Relaxed structures: Pb3HgVP4

In Pb3HgVP4 at 8 GPa, every V atom was replaced by Nb or Ta. Each began in the structure of Pb3HgVP4, and the atoms and the lattice relaxed at 8 GPa within its symmetry.

Pb3HgNbP4 (P-43m), at 8 GPa, relaxed in PBEsol (GPAW):
{"group": "P-43m", "cell": {"a": 6.063}, "sites": [["Hg", "1b", 0.5, 0.5, 0.5], ["Nb", "1a", 0, 0, 0], ["P", "4e", 0.2197, 0.2197, 0.2197], ["Pb", "3c", 0, 0.5, 0.5]]}

Pb3HgTaP4 (P-43m), at 8 GPa, relaxed in PBEsol (GPAW):
{"group": "P-43m", "cell": {"a": 6.078}, "sites": [["Hg", "1b", 0.5, 0.5, 0.5], ["P", "4e", 0.2194, 0.2194, 0.2194], ["Pb", "3c", 0, 0.5, 0.5], ["Ta", "1a", 0, 0, 0]]}
